Relaxed structures from a DFT study of interstitial O in amorphous In-Ga oxide (In:Ga = 1:2)

They can include metastable forms and reference structures, such as a clean host or a free molecule. Learned potentials proposed many of the starting structures, and made any amorphous part.

A periodic cell (Ga48In24O109, charge -2), relaxed in r2SCAN:
181
Lattice="13.0972 0 0 0 13.0972 0 0 0 13.0972" pbc="T T T"
O 10.615 9.354 0.012
O 0.682 6.164 0.165
O 3.074 9.012 0.327
Ga 10.313 11.174 0.27
O 8.408 10.879 0.392
Ga 13.065 1.96 0.535
O 11.246 12.761 0.597
O 0.716 10.596 0.663
In 4.527 0.201 0.791
Ga 2.711 3.518 0.879
O 3.431 5.459 0.956
Ga 8.387 6.079 1.012
O 5.727 11.544 1.015
O 6.655 5.719 1.125
O 6.307 1.461 1.236
O 12.714 8.243 1.261
O 3.225 1.752 1.42
O 0.68 0.617 1.535
Ga 11.089 4.206 1.457
O 11.554 2.443 1.565
O 8.971 7.825 1.613
In 10.061 0.997 1.841
O 9.323 4.645 1.787
Ga 7.172 10.834 1.869
Ga 0.011 6.553 1.953
In 1.702 9.168 2.076
In 12.831 11.864 2.057
In 10.901 8.734 2.26
O 10.899 10.843 2.255
O 6.719 9.139 2.429
O 3.306 12.351 2.387
O 12.561 4.829 2.459
Ga 2.176 0.717 2.585
O 2.339 3.974 2.744
O 1.661 7.059 2.657
Ga 2.969 5.739 2.755
Ga 6.774 2.013 2.881
O 8.562 1.617 3.173
O 3.479 9.466 3.168
O 8.139 11.788 3.233
O 11.58 7.059 3.284
Ga 8.109 8.244 3.307
O 6.719 3.765 3.383
O 0.559 10.279 3.416
Ga 8.379 4.6 3.463
O 10.841 0.094 3.584
O 4.429 6.331 3.726
O 8.274 6.384 3.744
Ga 3.812 11.189 3.703
Ga 9.988 11.461 3.835
In 5.083 8.393 3.854
O 9.552 9.354 3.945
O 0.385 12.793 3.937
O 5.89 0.786 3.976
Ga 13.082 4.443 4.204
O 5.537 10.974 4.214
O 2.604 1.236 4.285
O 0.337 2.645 4.372
Ga 6.782 12.236 4.47
Ga 2.256 3.12 4.588
O 9.598 3.874 4.555
Ga 12.395 1.067 4.655
O 4.144 3.154 4.734
Ga 9.216 2.064 4.849
In 5.371 4.771 4.843
O 6.962 8.107 4.841
Ga 4.344 1.347 4.868
Ga 0.947 11.296 4.914
O 1.634 4.921 5.012
Ga 11.199 6.803 5.059
O 2.789 11.505 5.247
O 10.968 2.035 5.413
O 11.907 5.122 5.463
Ga 7.907 6.622 5.695
O 10.563 11.355 5.656
O 11.91 8.331 5.821
O 7.151 4.968 5.867
O 9.639 7.135 6.006
O 4.762 8.644 5.974
O 2.012 8.081 6.081
O 8.006 2.013 6.197
Ga 10.874 3.746 6.231
In 9.971 9.316 6.152
O 7.323 12.574 6.151
O 4.625 0.398 6.41
O 12.86 0.416 6.418
O 7.981 10.089 6.417
Ga 6.474 9.012 6.54
O 0.358 10.591 6.502
O 4.368 5.323 6.621
In 2.446 6.085 6.622
Ga 0.378 8.733 6.66
Ga 6.459 0.996 6.917
O 2.325 2.456 6.862
Ga 3.499 12.114 6.916
Ga 11.382 12.435 6.948
O 5.8 2.744 7
Ga 7.566 3.615 7.231
Ga 3.379 8.977 7.175
O 9.423 4.252 7.25
O 7.128 7.422 7.319
Ga 1.148 1.201 7.471
O 4.347 10.65 7.579
O 10.37 0.699 7.702
O 12.004 3.194 7.741
Ga 7.5 11.411 7.694
O 2.034 12.715 7.844
In 4.028 2.989 8.026
O 1.449 5.122 8.233
In 5.49 6.189 8.287
O 3.542 7.402 8.295
O 0.226 7.917 8.32
O 10.032 9.139 8.256
O 11.484 5.732 8.418
O 2.176 9.701 8.485
O 6.552 9.928 8.512
O 11.904 11.658 8.548
O 6.604 13.032 8.482
Ga 12.846 4.569 8.694
O 7.266 4.962 8.657
Ga 9.669 5.288 8.714
In 0.805 11.196 8.694
Ga 11.542 1.682 8.76
O 7.839 2.538 8.908
O 8.797 11.726 9.036
In 8.753 0.753 9.138
O 0.241 1.343 9.14
In 8.082 8.353 9.101
In 11.448 7.706 9.177
O 4.309 4.708 9.255
Ga 4.941 10.568 9.437
O 4.782 1.854 9.646
O 9.493 6.882 9.651
In 1.908 8.016 9.651
O 4.067 12.278 9.681
Ga 2.575 4.908 9.77
In 10.501 10.658 9.763
O 6.452 7.27 9.859
O 2.375 3.119 10.096
Ga 7.657 3.901 10.131
Ga 5.635 0.217 10.187
O 10.452 1.42 10.234
O 9.497 4.378 10.38
O 11.916 9.346 10.443
O 12.98 3.96 10.489
O 4.248 9.282 10.649
Ga 0.81 2.198 10.774
O 1.853 6.197 10.803
O 8.724 9.554 10.796
O 1.332 11.368 10.755
O 7.516 0.458 10.93
Ga 2.754 12.512 10.94
O 5.974 11.343 10.963
Ga 3.786 2.235 11.174
O 11.853 6.61 11.199
Ga 5.45 7.916 11.163
In 7.98 11.492 11.276
O 2.263 1.083 11.454
Ga 10.204 5.706 11.481
O 10.132 11.943 11.545
O 1.3 8.648 11.604
O 6.869 3.696 11.764
O 4.467 6.555 11.82
Ga 10.751 0.703 11.928
O 5.078 0.903 11.973
O 12.521 1.436 11.953
Ga 13.004 5.061 12.014
In 12.383 8.435 12.262
Ga 1.84 10.325 12.334
O 8.911 6.587 12.414
In 7.215 1.768 12.515
O 3.954 3.496 12.505
O 6.404 8.788 12.504
O 3.294 11.638 12.528
In 2.592 6.991 12.707
In 8.531 8.68 12.71
In 4.883 10.251 12.668
O 11.284 4.743 12.816
In 5.36 4.989 12.869
O 9.279 1.362 13.016
O 1.028 3.37 13.058

A periodic cell (Ga48In24O109, charge -2), relaxed in HSE06:
181
Lattice="13.0972 0 0 0 13.0972 0 0 0 13.0972" pbc="T T T"
O 10.605 9.376 0.021
O 0.707 6.117 0.151
O 3.064 8.973 0.302
Ga 10.302 11.184 0.286
O 8.403 10.882 0.408
Ga 13.071 1.927 0.554
O 0.715 10.553 0.642
O 11.238 12.755 0.623
In 4.569 0.192 0.819
Ga 2.733 3.492 0.843
O 3.444 5.476 0.892
Ga 8.395 6.092 1.028
O 5.734 11.528 1.009
O 6.672 5.7 1.099
O 12.672 8.203 1.224
O 6.33 1.449 1.251
O 3.25 1.733 1.413
Ga 11.094 4.208 1.433
O 0.685 0.584 1.558
O 11.552 2.446 1.55
O 8.975 7.837 1.62
O 9.34 4.665 1.798
In 10.064 1.006 1.857
Ga 0.019 6.545 1.927
Ga 7.167 10.834 1.894
In 12.855 11.83 2.05
In 1.739 9.158 2.053
In 10.901 8.732 2.263
O 10.928 10.84 2.287
O 6.727 9.137 2.445
O 3.324 12.342 2.383
O 12.543 4.845 2.462
Ga 2.207 0.703 2.561
O 1.67 7.067 2.613
O 2.397 4.009 2.682
Ga 3.008 5.783 2.671
Ga 6.77 2.027 2.894
O 8.559 1.646 3.17
O 3.504 9.463 3.153
O 8.134 11.796 3.245
O 11.607 7.088 3.303
Ga 8.117 8.247 3.32
O 6.715 3.781 3.373
O 0.625 10.288 3.382
Ga 8.384 4.599 3.468
O 10.777 0.124 3.62
O 4.46 6.346 3.648
O 8.259 6.382 3.737
Ga 3.815 11.182 3.704
Ga 9.991 11.474 3.846
In 5.093 8.391 3.854
O 9.552 9.359 3.946
O 5.877 0.831 4.011
O 0.322 12.767 3.964
O 2.612 1.279 4.246
Ga 13.039 4.444 4.216
O 5.548 11.011 4.173
O 0.334 2.652 4.311
Ga 2.264 3.167 4.423
Ga 6.774 12.272 4.468
O 9.59 3.868 4.566
Ga 12.407 1.081 4.683
Ga 9.228 2.054 4.848
O 4.119 3.196 4.775
In 5.372 4.803 4.808
O 6.959 8.101 4.845
Ga 4.326 1.391 4.921
Ga 0.949 11.285 4.907
O 1.609 4.903 4.983
Ga 11.202 6.825 5.064
O 2.789 11.525 5.234
O 10.976 2.053 5.427
O 11.881 5.128 5.472
Ga 7.903 6.619 5.698
O 10.565 11.355 5.669
O 7.144 4.965 5.853
O 11.903 8.337 5.852
O 9.63 7.155 5.982
O 4.765 8.711 5.957
O 2.004 8.039 6.105
O 8.007 2.014 6.191
Ga 10.846 3.756 6.245
In 9.967 9.323 6.156
O 7.309 12.569 6.156
O 4.615 0.388 6.424
O 7.987 10.091 6.429
O 12.861 0.438 6.451
O 4.415 5.518 6.517
Ga 6.483 9.012 6.534
O 0.368 10.576 6.485
In 2.444 6.044 6.597
Ga 0.385 8.726 6.677
Ga 6.473 0.99 6.925
Ga 3.487 12.1 6.916
O 2.358 2.392 6.983
O 5.789 2.722 7.011
Ga 11.391 12.434 6.957
Ga 7.551 3.617 7.222
Ga 3.382 8.946 7.183
O 9.399 4.285 7.252
O 7.133 7.429 7.317
Ga 1.151 1.171 7.536
O 4.302 10.637 7.612
O 10.382 0.684 7.733
Ga 7.507 11.415 7.702
O 11.96 3.205 7.768
O 2.024 12.674 7.866
In 4.042 2.874 8.088
O 1.427 5.112 8.208
In 5.478 6.193 8.264
O 3.543 7.407 8.321
O 0.185 7.904 8.327
O 10.01 9.142 8.262
O 11.472 5.738 8.452
O 2.123 9.655 8.454
O 6.549 9.944 8.504
O 11.912 11.629 8.542
O 6.619 13.038 8.493
Ga 12.83 4.568 8.693
O 7.216 4.939 8.655
Ga 9.667 5.288 8.726
In 0.803 11.172 8.703
Ga 11.541 1.684 8.784
O 7.858 2.535 8.895
O 8.799 11.735 9.048
O 4.258 4.688 9.131
In 8.07 8.362 9.102
In 8.758 0.756 9.155
O 0.233 1.368 9.183
In 11.417 7.719 9.174
Ga 4.95 10.574 9.438
In 1.869 7.984 9.62
O 4.819 1.846 9.713
Ga 2.557 4.884 9.731
O 9.476 6.887 9.652
O 4.086 12.279 9.706
O 6.437 7.287 9.828
In 10.491 10.667 9.76
Ga 7.641 3.886 10.118
Ga 5.657 0.196 10.22
O 2.389 3.124 10.172
O 10.444 1.423 10.251
O 9.47 4.398 10.385
O 11.882 9.348 10.441
O 12.991 3.985 10.493
O 4.276 9.303 10.663
O 1.35 11.341 10.747
Ga 0.82 2.215 10.832
O 1.857 6.188 10.766
O 8.712 9.56 10.803
O 7.528 0.46 10.95
O 6.002 11.348 10.965
Ga 2.763 12.487 10.953
Ga 3.796 2.202 11.221
O 11.825 6.642 11.209
Ga 5.452 7.916 11.151
In 7.996 11.498 11.285
O 2.276 1.056 11.455
Ga 10.17 5.731 11.478
O 1.283 8.627 11.577
O 10.133 11.947 11.556
O 6.873 3.676 11.756
O 4.477 6.538 11.779
Ga 10.744 0.707 11.944
O 5.091 0.872 12.007
O 12.515 1.425 11.973
Ga 12.953 5.143 11.957
In 12.367 8.483 12.256
Ga 1.854 10.287 12.318
O 8.906 6.615 12.43
In 7.224 1.769 12.531
O 4.015 3.468 12.534
O 6.402 8.778 12.501
O 3.295 11.593 12.526
In 2.591 6.975 12.656
In 8.525 8.696 12.719
In 4.904 10.254 12.65
O 11.269 4.764 12.8
In 5.374 5.001 12.851
O 9.28 1.357 13.037
O 1.071 3.281 13.056
